Relaxed crystal structures

EuMo2Si2C (P4/mmm), relaxed in r2SCAN:
{"group": "P4/mmm", "cell": {"a": 4.201, "c": 5.45}, "sites": [["Eu", "1a", 0, 0, 0], ["Mo", "2e", 0, 0.5, 0.5], ["Si", "2h", 0.5, 0.5, 0.2217], ["C", "1b", 0, 0, 0.5]]}

WMo2Si6 (I4/mmm), relaxed in r2SCAN:
{"group": "I4/mmm", "cell": {"a": 3.206, "c": 23.435}, "sites": [["W", "2a", 0, 0, 0], ["Mo", "4e", 0, 0, 0.3334], ["Si", "4e", 0, 0, 0.1119], ["Si", "4e", 0, 0, 0.2216], ["Si", "4e", 0, 0, 0.4449]]}

VMo2Si6 (C222), relaxed in r2SCAN:
{"group": "C222", "cell": {"a": 4.579, "b": 7.954, "c": 6.448}, "sites": [["V", "2a", 0, 0, 0], ["Mo", "4k", 0.25, 0.25, 0.3338], ["Si", "4g", 0, 0.3388, 0], ["Si", "8l", 0.2473, 0.5805, 0.3285]]}

Mo2CrSi6 (I4/mmm), relaxed in r2SCAN:
{"group": "I4/mmm", "cell": {"a": 3.16, "c": 23.106}, "sites": [["Cr", "2a", 0, 0, 0], ["Mo", "4e", 0, 0, 0.335], ["Si", "4e", 0, 0, 0.1081], ["Si", "4e", 0, 0, 0.2209], ["Si", "4e", 0, 0, 0.448]]}

MoAlSi (Fdd2), relaxed in r2SCAN:
{"group": "Fdd2", "cell": {"a": 4.743, "b": 8.73, "c": 8.219}, "sites": [["Mo", "8a", 0, 0, 0], ["Si", "8a", 0, 0, 0.3355], ["Al", "8a", 0, 0, 0.6605]]}

VMo2Si6 (I4/mmm), no spin, relaxed in r2SCAN:
{"group": "I4/mmm", "cell": {"a": 3.173, "c": 23.409}, "sites": [["V", "2a", 0, 0, 0], ["Mo", "4e", 0, 0, 0.3338], ["Si", "4e", 0, 0, 0.1094], ["Si", "4e", 0, 0, 0.2214], ["Si", "4e", 0, 0, 0.4469]]}

Mo2ReSi6 (I4/mmm), relaxed in r2SCAN:
{"group": "I4/mmm", "cell": {"a": 3.193, "c": 23.373}, "sites": [["Re", "2a", 0, 0, 0], ["Mo", "4e", 0, 0, 0.3345], ["Si", "4e", 0, 0, 0.1116], ["Si", "4e", 0, 0, 0.222], ["Si", "4e", 0, 0, 0.4445]]}

VMo2Si6 (Fmmm), no spin, relaxed in r2SCAN:
{"group": "Fmmm", "cell": {"a": 4.498, "b": 13.47, "c": 7.795}, "sites": [["V", "4a", 0, 0, 0], ["Mo", "8h", 0, 0.3332, 0], ["Si", "8i", 0, 0, 0.3337], ["Si", "16m", 0, 0.3354, 0.3356]]}

Mo3GeSi5 (I4mm), relaxed in r2SCAN:
{"group": "I4mm", "cell": {"a": 3.221, "c": 23.655}, "sites": [["Mo", "2a", 0, 0, 0], ["Mo", "2a", 0, 0, 0.3295], ["Mo", "2a", 0, 0, 0.6649], ["Ge", "2a", 0, 0, 0.4432], ["Si", "2a", 0, 0, 0.1101], ["Si", "2a", 0, 0, 0.2189], ["Si", "2a", 0, 0, 0.5544], ["Si", "2a", 0, 0, 0.775], ["Si", "2a", 0, 0, 0.8831]]}

Mo3AlSi5 (I4mm), no spin, relaxed in r2SCAN:
{"group": "I4mm", "cell": {"a": 3.2, "c": 23.976}, "sites": [["Mo", "2a", 0, 0, 0], ["Mo", "2a", 0, 0, 0.3257], ["Mo", "2a", 0, 0, 0.6625], ["Al", "2a", 0, 0, 0.4394], ["Si", "2a", 0, 0, 0.1074], ["Si", "2a", 0, 0, 0.2165], ["Si", "2a", 0, 0, 0.5508], ["Si", "2a", 0, 0, 0.7724], ["Si", "2a", 0, 0, 0.8822]]}

Mo2CrSi6 (Fmmm), relaxed in r2SCAN:
{"group": "Fmmm", "cell": {"a": 4.472, "b": 13.39, "c": 7.721}, "sites": [["Cr", "4a", 0, 0, 0], ["Mo", "8h", 0, 0.334, 0], ["Si", "8i", 0, 0, 0.3353], ["Si", "16m", 0, 0.3363, 0.3363]]}

Mo2ReAlSi5 (I4mm), relaxed in r2SCAN:
{"group": "I4mm", "cell": {"a": 3.195, "c": 23.632}, "sites": [["Re", "2a", 0, 0, 0], ["Mo", "2a", 0, 0, 0.3271], ["Mo", "2a", 0, 0, 0.6612], ["Al", "2a", 0, 0, 0.44], ["Si", "2a", 0, 0, 0.1079], ["Si", "2a", 0, 0, 0.2167], ["Si", "2a", 0, 0, 0.5506], ["Si", "2a", 0, 0, 0.773], ["Si", "2a", 0, 0, 0.8823]]}

NbMo2Si6 (I4/mmm), no spin, relaxed in r2SCAN:
{"group": "I4/mmm", "cell": {"a": 3.221, "c": 23.88}, "sites": [["Nb", "2a", 0, 0, 0], ["Mo", "4e", 0, 0, 0.3317], ["Si", "4e", 0, 0, 0.1136], ["Si", "4e", 0, 0, 0.222], ["Si", "4e", 0, 0, 0.4423]]}

WMo2Si6 (Fmmm), no spin, relaxed in r2SCAN:
{"group": "Fmmm", "cell": {"a": 4.532, "b": 13.599, "c": 7.814}, "sites": [["W", "4a", 0, 0, 0], ["Mo", "8h", 0, 0.3331, 0], ["Si", "8i", 0, 0, 0.335], ["Si", "16m", 0, 0.3331, 0.3352]]}

ZrMoSi (Pnma), relaxed in r2SCAN:
{"group": "Pnma", "cell": {"a": 6.979, "b": 3.527, "c": 8.219}, "sites": [["Zr", "4c", 0.0432, 0.25, 0.6679], ["Mo", "4c", 0.131, 0.25, 0.061], ["Si", "4c", 0.7569, 0.25, 0.1369]]}
